Relaxed point defects in Ag2AsCuS4 (I-4)

Each is one defect in a periodic cell, named by the atoms that it adds and removes. Nearby atoms may have rearranged, and its site needn't be the most stable one. Unless it was free, the lattice is the bulk crystal's, which may come from another functional.

Cu in place of one S atom (Ag12As6Cu7S23, charge -1), loosely relaxed in r2SCAN:
48
Lattice="-8.5444 2.8481 -5.1712 -2.8481 8.5444 5.1712 2.8481 8.5444 -5.1712" pbc="T T T"
Ag -5.721 8.378 -7.856
Ag -6.04 14.261 -7.387
Cu -2.676 11.154 -7.307
S -4.538 10.268 -6.648
S -7.042 6.829 -6.417
S -7.252 12.441 -6.354
Ag -2.64 8.918 -5.526
As -5.556 5.656 -5.167
Ag -8.463 8.534 -5.146
As -5.744 11.365 -5.108
Ag -8.412 14.392 -5.131
Ag -2.87 14.491 -4.76
S -4.172 7.252 -4.339
S -4.51 12.725 -3.863
S -6.727 15.846 -3.916
S 1.019 6.952 -3.759
S -6.828 9.938 -3.777
S -1.122 10.023 -3.839
Cu -5.74 5.06 -2.854
Cu -5.545 8.324 -2.855
Ag -3.001 5.699 -2.753
Cu -5.64 14.292 -2.673
Ag -8.595 11.368 -2.618
Cu -0.156 8.43 -2.512
Ag -2.904 11.299 -2.501
Cu -0.017 14.317 -2.49
Ag -3.042 17.407 -2.435
S -6.713 6.689 -1.79
S -7.149 13.094 -1.474
S -4.147 15.377 -1.375
S -4.315 9.586 -1.316
S -1.482 13.035 -1.281
S -1.357 1.789 -1.192
S -4.391 4.244 -1.171
S -1.596 7.256 -1.216
S -10.021 9.901 -1.165
Ag -0.52 16.827 -0.214
As -8.416 8.676 -0.144
Ag -5.719 11.427 -0.149
As -2.901 8.551 0.038
As -2.908 14.167 -0.007
As -2.803 2.944 0.08
S -1.645 9.965 1.211
S -7.445 10.189 1.287
S -4.07 12.785 1.27
S -1.649 4.329 1.402
S -4.058 7.37 1.526
Cu -2.746 11.385 2.566

Cu in place of one S atom (Ag12As6Cu7S23, charge -3), loosely relaxed in r2SCAN:
48
Lattice="-8.5444 2.8481 -5.1712 -2.8481 8.5444 5.1712 2.8481 8.5444 -5.1712" pbc="T T T"
Ag -5.802 8.615 -8.098
Ag -5.789 13.992 -7.578
Cu -2.915 10.925 -7.483
S -7.152 6.974 -6.78
S -4.456 9.97 -6.287
S -7.173 12.542 -6.146
As -5.938 5.717 -5.36
Ag -2.549 8.638 -5.192
As -5.721 17.066 -5.191
As -5.72 11.311 -5.018
Ag -2.96 14.22 -5.008
Ag -8.11 3.727 -4.726
S -4.609 7.148 -4.207
S 1.718 7.703 -3.965
S -6.842 15.671 -3.889
S -6.971 9.948 -3.796
S -0.959 10.004 -3.775
S -4.537 12.649 -3.686
Cu -6.255 4.713 -3.288
Ag -2.95 5.6 -2.893
Cu -5.74 8.379 -2.681
Ag -2.779 11.19 -2.561
Ag -8.7 11.333 -2.564
Cu -5.68 14.235 -2.551
Cu 0.202 8.443 -2.478
S -4.852 4.315 -1.717
S -1.48 7.253 -1.516
S -7.315 13.117 -1.424
S -1.546 13.086 -1.4
S -1.341 1.707 -1.251
S -7.206 7.298 -1.305
S -4.281 9.539 -1.328
S -4.176 15.379 -1.316
S -10 9.732 -1.152
Ag -5.939 11.308 -0.155
Ag -0.013 5.67 -0.108
As -2.838 8.402 -0.097
As -2.809 2.966 -0.017
Ag -0.183 11.566 0.032
As -2.767 14.289 0.143
S -4.207 12.673 1.01
S -1.751 9.858 1.208
S -3.966 7.057 1.287
S -7.386 9.878 1.331
S -1.431 4.169 1.387
Cu -2.964 11.441 2.413
Cu -2.739 5.622 2.607
Ag -5.543 8.537 2.714

Cu in place of one S atom (Ag12As6Cu7S23, charge -2, atomic moments summing to 0.8 μB), loosely relaxed in r2SCAN:
48
Lattice="-8.5444 2.8481 -5.1712 -2.8481 8.5444 5.1712 2.8481 8.5444 -5.1712" pbc="T T T"
Ag -5.702 8.37 -7.89
Cu -2.759 11.146 -7.38
Ag -6.105 14.248 -7.306
S -4.533 10.211 -6.598
S -7.042 6.84 -6.452
S -7.267 12.401 -6.329
Ag -2.537 8.976 -5.493
As -5.569 5.667 -5.191
Ag -8.436 8.478 -5.064
As -5.725 11.366 -5.091
Ag -8.424 14.399 -5.147
Ag -2.802 14.452 -4.913
S -4.182 7.287 -4.419
S -4.471 12.755 -3.883
S -6.719 15.832 -3.938
S -6.817 9.956 -3.752
S 1.001 6.93 -3.726
S -1.086 9.993 -3.727
Cu -5.848 5.105 -2.923
Cu -5.521 8.328 -2.888
Ag -3.011 5.744 -2.837
Cu -5.618 14.305 -2.685
Ag -8.61 11.377 -2.612
Ag -2.906 11.298 -2.51
Cu -0.025 14.379 -2.468
Cu -0.187 8.364 -2.44
Ag -2.986 17.448 -2.376
S -6.789 6.754 -1.854
S -7.136 13.102 -1.493
S -4.461 4.274 -1.388
S -4.137 15.391 -1.37
S -4.321 9.572 -1.317
S -1.478 13.059 -1.289
S -1.62 7.186 -1.164
S -1.284 1.758 -1.113
S -10.003 9.918 -1.135
As -8.388 8.669 -0.156
Ag -5.732 11.427 -0.146
Ag -0.483 16.809 -0.12
As -2.912 8.531 0.041
As -2.911 14.162 -0.003
As -2.808 2.964 0.115
S -1.653 9.958 1.198
S -7.424 10.156 1.3
S -4.076 12.776 1.27
S -1.622 4.356 1.489
S -4.1 7.355 1.503
Cu -2.758 11.372 2.564

Cu in place of one As atom (Ag12As5Cu7S24, charge -4), relaxed in r2SCAN:
48
Lattice="-8.5444 2.8481 -5.1712 -2.8481 8.5444 5.1712 2.8481 8.5444 -5.1712" pbc="T T T"
Ag -5.694 11.424 -10.23
Cu -2.763 11.264 -7.792
Ag -5.789 14.161 -7.815
Ag -5.684 8.623 -7.658
S -7.097 6.898 -6.461
S -4.294 10.277 -6.547
S -7.093 12.569 -6.494
Ag -2.988 8.635 -5.291
Ag -8.45 14.152 -5.257
As -5.703 5.683 -5.196
Cu -5.676 11.426 -5.17
As -0.035 11.385 -5.161
As -5.678 17.033 -5.187
Ag -8.502 8.648 -4.996
Ag -2.907 14.203 -4.974
S -4.528 7.077 -3.899
S -6.836 10.01 -3.862
S -1.257 10.028 -3.906
S -6.881 15.73 -3.866
S -6.793 4.284 -3.812
S 1.151 7.113 -3.784
S -4.515 12.784 -3.822
Ag -8.516 11.319 -2.662
Ag -2.883 5.701 -2.563
Cu -5.777 8.523 -2.607
Cu 0.011 8.657 -2.614
Cu -5.648 14.266 -2.626
Ag -2.857 17.072 -2.58
Ag -2.97 11.407 -2.545
Cu -0.028 14.169 -2.52
S -7.17 13.116 -1.398
S -1.442 1.657 -1.295
S -4.244 3.995 -1.306
S -7.179 7.289 -1.307
S -1.437 7.382 -1.33
S -4.249 9.609 -1.345
S -9.949 9.683 -1.245
S -1.462 12.997 -1.217
S -4.263 15.442 -1.235
Ag -5.625 11.458 -0.189
As -2.822 8.509 0.01
As -2.832 14.273 0.017
S -1.672 4.28 1.234
S -7.263 9.924 1.154
S -4.03 7.081 1.325
S -1.65 9.958 1.315
S -4.041 12.857 1.282
Cu -2.831 11.386 2.601

Cu in place of one As atom (Ag12As5Cu7S24, charge -2, atomic moments summing to 1.7 μB), loosely relaxed in r2SCAN:
48
Lattice="-8.5444 2.8481 -5.1712 -2.8481 8.5444 5.1712 2.8481 8.5444 -5.1712" pbc="T T T"
Ag -5.695 11.397 -10.229
Ag -5.653 8.629 -7.751
Cu -2.852 11.298 -7.75
Ag -5.784 14.173 -7.751
S -7.061 6.856 -6.483
S -4.322 10.243 -6.469
S -7.079 12.536 -6.459
Ag -2.951 8.589 -5.271
Ag -8.494 14.167 -5.253
As -5.692 5.67 -5.197
As -0.017 11.384 -5.164
As -5.69 17.062 -5.177
Ag -8.526 8.537 -5.073
Cu -5.677 11.418 -5.106
Ag -2.835 14.208 -5.037
S -4.543 7.071 -3.891
S -6.891 9.943 -3.931
S -1.227 10.019 -3.915
S -4.474 12.837 -3.868
S -6.863 15.707 -3.876
S -6.831 4.314 -3.817
S 1.111 7.103 -3.794
Ag -8.478 11.323 -2.653
Ag -2.874 5.724 -2.582
Cu -5.789 8.519 -2.63
Cu -0.02 8.656 -2.552
Ag -2.931 11.418 -2.606
Cu -0.009 14.237 -2.557
Cu -5.617 14.258 -2.603
Ag -2.854 17.082 -2.593
S -4.239 9.639 -1.353
S -7.151 13.093 -1.384
S -1.459 1.67 -1.271
S -4.215 3.992 -1.308
S -7.173 7.331 -1.278
S -1.454 7.379 -1.293
S -9.936 9.717 -1.253
S -1.459 13.054 -1.268
S -4.231 15.442 -1.229
Ag -5.65 11.417 -0.135
As -2.834 8.54 -0.012
As -2.832 14.252 0.023
S -7.33 9.938 1.224
S -1.69 4.25 1.279
S -4.011 7.158 1.291
S -1.676 9.924 1.308
S -4.038 12.856 1.281
Cu -2.844 11.389 2.589

Cu in place of one As atom (Ag12As5Cu7S24, charge -3, atomic moments summing to 0.9 μB), relaxed in r2SCAN:
48
Lattice="-8.5444 2.8481 -5.1712 -2.8481 8.5444 5.1712 2.8481 8.5444 -5.1712" pbc="T T T"
Ag -5.701 11.426 -10.233
Ag -5.79 14.162 -7.817
Ag -5.66 8.616 -7.718
S -4.335 10.306 -6.554
S -7.08 6.884 -6.468
S -7.062 12.531 -6.524
Ag -3.013 8.66 -5.281
Ag -8.439 14.14 -5.267
As -5.685 5.696 -5.205
As -0.027 11.39 -5.172
As -5.694 17.046 -5.176
Cu -5.687 11.427 -5.143
Ag -8.485 8.627 -5.01
Ag -2.871 14.201 -4.989
S -4.542 7.093 -3.887
S -1.246 10.027 -3.92
S -6.867 15.698 -3.866
S -6.809 4.33 -3.843
S 1.131 7.094 -3.805
S -6.836 9.984 -3.838
S -4.489 12.801 -3.827
Cu -5.661 2.755 -2.64
Ag -2.884 5.722 -2.57
Cu -5.805 8.49 -2.567
Cu 0.002 8.651 -2.614
Ag -8.508 11.31 -2.642
Cu -5.611 14.268 -2.591
Ag -2.856 17.051 -2.596
Ag -2.964 11.398 -2.549
Cu -0.014 14.182 -2.537
S -7.161 13.111 -1.386
S -1.46 1.663 -1.292
S -4.232 3.99 -1.314
S -7.206 7.282 -1.261
S -1.434 7.383 -1.309
S -4.251 9.604 -1.339
S -9.961 9.696 -1.236
S -1.46 13.013 -1.239
S -4.258 15.459 -1.2
Ag -5.624 11.441 -0.168
As -2.82 8.522 0.001
As -2.834 14.253 0.018
S -1.675 4.272 1.234
S -7.295 9.93 1.188
S -4.003 7.113 1.308
S -1.653 9.938 1.308
S -4.04 12.858 1.287
Cu -2.832 11.381 2.594

Cu in place of one As atom (Ag12As5Cu7S24, charge -1, atomic moments summing to 0.8 μB), relaxed in r2SCAN:
48
Lattice="-8.5444 2.8481 -5.1712 -2.8481 8.5444 5.1712 2.8481 8.5444 -5.1712" pbc="T T T"
Ag -5.684 11.4 -10.244
Ag -5.631 8.648 -7.756
Cu -2.877 11.324 -7.771
Ag -5.821 14.159 -7.755
S -7.06 6.879 -6.478
S -4.324 10.275 -6.468
S -7.072 12.498 -6.463
Ag -2.959 8.598 -5.274
Ag -8.479 14.161 -5.251
As -5.693 5.692 -5.204
As -5.698 17.063 -5.159
Ag -8.536 8.573 -5.075
Cu -5.678 11.419 -5.09
Ag -2.853 14.201 -5.045
S -4.544 7.105 -3.889
S -6.884 9.951 -3.905
S -1.221 10.013 -3.921
S -6.875 15.688 -3.867
S -6.837 4.347 -3.829
S 1.121 7.084 -3.822
S -4.476 12.827 -3.847
Ag -2.889 5.727 -2.598
Cu -5.811 8.501 -2.599
Cu -0.01 8.643 -2.573
Ag -8.496 11.314 -2.633
Ag -2.916 11.408 -2.608
Cu -0.009 14.233 -2.564
Cu -5.619 14.259 -2.592
S -7.155 13.09 -1.365
S -1.441 1.672 -1.283
S -4.214 3.995 -1.302
S -7.192 7.312 -1.26
S -1.454 7.371 -1.306
S -4.232 9.635 -1.35
S -1.46 13.053 -1.274
S -9.94 9.704 -1.245
S -4.22 15.448 -1.238
Ag -5.65 11.397 -0.117
As -2.845 2.839 -0.009
As -2.824 8.535 -0.011
As -2.843 14.237 0.018
S -7.342 9.94 1.244
S -1.681 4.247 1.282
S -4.006 7.155 1.282
S -1.659 9.921 1.302
S -4.041 12.85 1.282
Ag -5.686 8.541 2.566
Cu -2.821 11.395 2.582

As in place of one S atom (Ag12As7Cu6S23, charge -1), loosely relaxed in r2SCAN:
48
Lattice="-8.5444 2.8481 -5.1712 -2.8481 8.5444 5.1712 2.8481 8.5444 -5.1712" pbc="T T T"
Ag -5.703 8.572 -7.802
Ag -5.767 14.268 -7.792
Cu -2.8 11.26 -7.701
S -7.038 6.879 -6.496
S -4.32 10.166 -6.409
S -7.101 12.541 -6.412
Ag -8.503 8.51 -5.169
As -5.697 11.37 -5.16
As -5.765 5.629 -5.123
Ag -2.755 8.532 -5.124
Ag -8.539 14.271 -5.146
S -4.518 7.109 -3.96
S 1.156 7.1 -3.913
S -1.142 10.033 -3.855
S -4.518 12.785 -3.912
S -6.846 15.736 -3.889
S -6.87 10.013 -3.85
As -6.992 4.192 -3.727
Ag -2.937 5.707 -2.592
Cu -5.685 8.507 -2.595
Cu 0.007 8.534 -2.568
Ag -2.881 11.385 -2.595
Ag -8.543 11.451 -2.574
Cu -5.675 14.254 -2.609
Cu -0.025 14.275 -2.554
S -1.455 1.702 -1.314
S -4.248 3.953 -1.32
S -7.182 7.359 -1.334
S -1.474 7.357 -1.298
S -9.891 9.706 -1.316
S -4.241 9.696 -1.284
S -7.154 13.133 -1.324
S -1.477 13.072 -1.29
S -4.206 15.394 -1.312
Ag -5.674 5.686 -0.091
As -2.815 2.87 0.007
As -8.509 8.548 -0.018
As -2.846 8.535 -0.01
Ag -5.726 11.44 -0.038
As -2.861 14.231 0.006
S -1.701 4.303 1.316
S -4.031 7.152 1.262
S -7.319 9.896 1.286
S -1.704 9.939 1.288
S -4.049 12.873 1.292
Ag -5.654 8.539 2.612
Cu -2.842 11.428 2.584
Ag -2.841 8.535 5.137

As in place of one Ag atom (Ag11As7Cu6S24, charge +2), loosely relaxed in r2SCAN:
48
Lattice="-8.5444 2.8481 -5.1712 -2.8481 8.5444 5.1712 2.8481 8.5444 -5.1712" pbc="T T T"
Ag -5.682 11.412 -10.306
Ag -5.766 8.523 -7.768
Cu -2.807 11.329 -7.677
S -4.327 10.171 -6.457
S -7.084 12.532 -6.48
S -7.109 6.843 -6.442
As -5.669 5.738 -5.199
Ag -2.786 8.537 -5.178
Ag -8.522 8.59 -5.183
As 0.001 11.34 -5.196
As -5.636 11.361 -5.137
As -5.767 17.103 -5.132
S -4.505 7.082 -3.898
S 1.168 7.088 -3.898
S -6.876 10.047 -3.872
S -1.182 10.052 -3.858
S -4.536 12.812 -3.883
S -6.889 15.691 -3.865
S -6.862 4.287 -3.774
As -8.551 5.691 -2.603
Ag -2.85 5.697 -2.604
Cu -5.675 8.533 -2.632
Cu -0.022 8.545 -2.615
Ag -8.588 11.419 -2.593
Ag -2.902 11.41 -2.562
Cu -5.706 14.235 -2.554
Cu -0.005 14.261 -2.564
S -7.163 7.367 -1.362
S -1.451 1.669 -1.305
S -4.199 4.015 -1.272
S -1.459 7.378 -1.311
S -9.931 9.723 -1.284
S -4.244 9.682 -1.292
S -7.184 13.064 -1.279
S -1.473 13.072 -1.3
S -4.215 15.395 -1.298
Ag -5.679 5.693 0.004
As -2.845 8.528 -0.014
Ag -5.648 11.415 -0.003
Ag -0.01 11.404 -0.01
As -2.845 14.229 -0.004
S -1.655 4.287 1.305
S -4.019 7.151 1.279
S -7.376 9.937 1.252
S -1.684 9.929 1.261
S -4.003 12.862 1.297
Ag -5.712 8.545 2.567
Cu -2.835 11.376 2.57

As in place of one Ag atom (Ag11As7Cu6S24, charge +1, atomic moments summing to 0.8 μB), loosely relaxed in r2SCAN:
48
Lattice="-8.5444 2.8481 -5.1712 -2.8481 8.5444 5.1712 2.8481 8.5444 -5.1712" pbc="T T T"
Ag -5.717 11.377 -10.279
Ag -5.994 8.565 -7.546
Cu -2.76 11.238 -7.535
S -4.376 10.175 -6.43
S -7.02 12.615 -6.447
S -7.153 6.726 -6.332
As -5.543 5.644 -5.253
Ag -2.552 8.738 -5.294
Ag -8.48 8.656 -5.168
As -5.658 11.431 -5.123
As -5.764 17.015 -5.073
Ag -8.449 14.273 -5.049
S -4.292 7.059 -4.134
S -6.637 4.124 -3.861
S -4.506 12.895 -3.917
S 1.093 7.114 -3.828
S -6.825 10.059 -3.821
S -1.159 10.194 -3.761
S -7.028 15.835 -3.646
As -8.327 5.597 -3.022
Cu -5.558 8.404 -2.859
Ag -2.832 5.718 -2.579
Ag -8.699 11.279 -2.608
Cu -5.751 14.265 -2.609
Cu -0.005 8.655 -2.539
Ag -3.019 11.469 -2.466
Cu -0.132 14.335 -2.5
Ag -2.945 17.177 -2.488
S -7.09 6.942 -1.904
S -4.317 9.609 -1.358
S -7.165 12.959 -1.402
S -4.176 4.033 -1.274
S -1.47 7.419 -1.308
S -4.221 15.35 -1.298
S -1.455 1.692 -1.184
S -10.005 9.694 -1.183
S -1.475 13.046 -1.21
Ag -5.683 5.772 -0.115
As -2.9 8.529 -0.017
Ag -5.674 11.341 -0.019
As -2.867 14.213 0.043
As -2.811 2.947 0.069
S -1.714 9.919 1.247
S -1.755 4.491 1.282
S -4.134 7.214 1.294
S -7.402 9.953 1.299
S -4.033 12.817 1.31
Cu -2.877 11.327 2.596

As in place of one Cu atom (Ag12As7Cu5S24, charge +2), loosely relaxed in r2SCAN:
48
Lattice="-8.5444 2.8481 -5.1712 -2.8481 8.5444 5.1712 2.8481 8.5444 -5.1712" pbc="T T T"
Ag -5.757 14.25 -7.769
Ag -5.753 8.558 -7.63
S -4.278 10.216 -6.465
S -7.071 12.546 -6.468
S -7.071 6.815 -6.442
Ag -8.539 2.864 -5.154
As -5.74 11.311 -5.234
As -0.004 11.377 -5.168
As -5.748 5.702 -5.085
Ag -2.869 8.564 -5.119
S -4.424 12.718 -3.97
S -7.026 15.833 -4.035
S -4.516 7.065 -3.864
S -6.858 9.964 -3.899
S -1.176 10.007 -3.873
S -6.896 4.319 -3.83
S 1.196 7.101 -3.843
Ag -8.581 11.368 -2.756
Cu -5.698 2.855 -2.581
Cu -5.681 8.522 -2.578
Cu -0.007 8.561 -2.572
As -5.743 14.226 -2.581
Ag -2.87 5.696 -2.534
Ag -2.808 11.381 -2.521
S -1.472 1.668 -1.276
S -4.229 3.989 -1.288
S -7.192 7.379 -1.329
S -1.456 7.378 -1.295
S -4.215 9.687 -1.308
S -9.934 9.769 -1.337
S -1.454 13.107 -1.312
S -7.229 12.867 -1.159
S -4.111 15.499 -1.189
Ag -5.632 5.759 -0.072
As -8.525 8.632 -0.099
Ag -0.06 11.342 -0.056
Ag -0.031 5.674 -0.008
As -2.835 8.531 -0.014
Ag -5.572 11.304 0.092
As -2.757 14.2 0.09
S -1.702 4.234 1.289
S -4.011 7.169 1.277
S -7.408 9.941 1.298
S -1.712 9.957 1.275
S -4.005 12.884 1.347
Ag -5.666 8.608 2.481
Cu -2.831 5.717 2.57
Cu -2.866 11.378 2.617

As in place of one Cu atom (Ag12As7Cu5S24, charge +1, atomic moments summing to 0.8 μB), loosely relaxed in r2SCAN:
48
Lattice="-8.5444 2.8481 -5.1712 -2.8481 8.5444 5.1712 2.8481 8.5444 -5.1712" pbc="T T T"
Ag -5.672 11.345 -10.277
Cu -2.87 11.408 -7.733
Ag -5.83 14.386 -7.723
Ag -5.687 8.432 -7.444
S -7.015 12.546 -6.45
S -4.21 10.15 -6.436
S -7.087 6.735 -6.347
Ag -2.713 8.268 -5.337
As -5.645 11.303 -5.239
Ag -8.504 8.54 -5.116
As -0.056 11.316 -5.148
As -5.729 5.64 -4.975
S -7.107 15.986 -4.248
S -4.36 12.731 -4.085
S -1.262 9.893 -3.907
S -4.475 7.056 -3.807
S -6.775 10.008 -3.846
S -6.977 4.343 -3.723
S 1.357 7.063 -3.658
As -6.128 14.162 -3.063
Ag -8.435 11.492 -2.692
Ag -2.773 5.688 -2.552
Cu 0.003 8.532 -2.572
Ag -3.112 17.092 -2.621
Cu -5.603 8.518 -2.521
Ag -2.74 11.454 -2.491
S -4.637 15.21 -1.873
S -9.898 9.846 -1.449
S -1.574 1.52 -1.253
S -4.198 3.972 -1.312
S -7.183 7.436 -1.319
S -4.175 9.741 -1.252
S -1.436 7.381 -1.221
S -1.452 13.16 -1.224
S -7.236 12.916 -0.953
Ag -5.506 5.833 -0.153
Ag -0.152 11.258 -0.21
As -8.492 8.78 -0.143
As -2.828 8.55 0.034
Ag -5.386 11.503 0.135
As -2.774 14.356 0.17
S -7.379 10.121 1.185
S -1.785 4.238 1.273
S -4.051 7.251 1.346
S -1.676 9.958 1.322
S -3.81 12.886 1.503
Cu -2.892 5.765 2.604
Cu -2.9 11.205 2.737
